Relaxed surfaces of SeSc4C2 (R-3m)

Miller indices refer to the conventional cell with roughly a = 3.5 Å, c = 34.5 Å. A slab's termination, or an adsorbate's site, needn't be the most stable one. Unless it was free, the lattice is the bulk crystal's, which may come from another functional.

A (0 1 -1 11) slab (10 C, 20 Sc and 5 Se atoms, net moment 2.1 μB), relaxed in r2SCAN:
35
Lattice="3.4413 0 0 1.7207 15.9862 0 0 0 25.0747" pbc="T T F"
Sc 1.721 6.591 7.539
C 3.441 8.038 7.66
Sc 1.721 9.605 7.751
Se 3.441 11.774 7.796
Sc 1.721 13.65 8.789
Sc 3.441 0.659 9.137
C 3.441 15.256 9.057
Sc 3.441 4.39 9.667
C 1.721 5.917 9.684
Sc 3.441 7.542 9.878
Se 1.721 9.62 10.327
Sc 3.441 11.612 10.869
C 1.721 13.164 11.012
Sc 3.441 14.702 11.192
Sc 1.721 2.366 11.799
C 3.441 3.907 11.892
Sc 1.721 5.478 12.016
Se 3.441 7.526 12.537
Sc 1.721 9.573 13.059
C 3.441 11.144 13.183
Sc 1.721 12.686 13.275
Sc 3.441 0.349 13.883
C 1.721 1.888 14.063
Sc 3.441 3.439 14.205
Se 1.721 5.431 14.748
Sc 3.441 7.509 15.196
C 1.721 9.134 15.391
Sc 3.441 10.661 15.408
Sc 3.441 14.392 15.937
C 1.721 15.781 16.018
Sc 1.721 1.401 16.286
Se 3.441 3.278 17.279
Sc 1.721 5.446 17.324
C 3.441 7.013 17.414
Sc 1.721 8.46 17.536

A (01-18) slab (10 C, 20 Sc and 5 Se atoms, net moment 1.1 μB), relaxed in r2SCAN:
35
Lattice="3.4413 0 0 0 14.1176 0 0 0 25.1899" pbc="T T F"
Se 1.721 5.828 7.272
Sc 0 3.636 7.535
C 1.721 2.102 7.708
Sc 0 0.596 7.806
Sc 0 10.846 7.862
Sc 0 7.834 7.968
C 1.721 9.467 7.996
C 0 0.375 10.05
Sc 1.721 1.977 9.954
Se 0 4.1 10.086
C 0 7.7 10.236
Sc 1.721 9.248 10.196
Sc 1.721 12.951 10.199
Sc 1.721 6.145 10.33
Sc 0 0.275 12.378
Sc 0 7.573 12.546
C 1.721 12.813 12.509
Se 1.721 2.373 12.595
Sc 0 11.292 12.644
C 1.721 6.051 12.68
Sc 0 4.472 12.812
Sc 1.721 12.719 14.859
Sc 1.721 5.913 14.991
Sc 1.721 9.617 14.994
C 0 11.165 14.954
Se 0 0.646 15.104
C 0 4.372 15.14
Sc 1.721 2.77 15.236
C 1.721 9.398 17.194
Sc 0 11.03 17.222
Sc 0 8.018 17.328
Sc 0 4.151 17.383
C 1.721 2.644 17.482
Sc 0 1.111 17.655
Se 1.721 13.037 17.918

A (01-15) slab (8 C, 16 Sc and 4 Se atoms, net moment 1.5 μB), relaxed in r2SCAN:
28
Lattice="3.4413 0 0 1.7207 12.6814 0 0 0 25.2735" pbc="T T F"
Sc 3.441 3.876 7.841
Se 3.441 11.545 8.124
C 1.721 2.548 8.161
Sc 3.441 0.945 8.44
Sc 1.721 9.456 8.788
C 3.441 8.016 9.258
Sc 1.721 6.518 9.583
Sc 1.721 2.763 10.367
C 3.441 1.256 10.686
Sc 3.441 12.432 11.077
Se 1.721 10.379 11.222
Sc 3.441 8.282 11.471
C 1.721 6.741 11.895
Sc 3.441 5.279 12.293
Sc 3.441 1.565 12.98
C 1.721 0.103 13.379
Sc 1.721 11.244 13.802
Se 3.441 9.147 14.052
Sc 1.721 7.094 14.196
C 3.441 5.589 14.588
Sc 1.721 4.081 14.906
Sc 1.721 0.326 15.691
C 1.721 11.51 16.015
Sc 3.441 10.07 16.486
Sc 3.441 5.9 16.833
C 1.721 4.296 17.113
Se 1.721 7.981 17.149
Sc 3.441 2.968 17.432
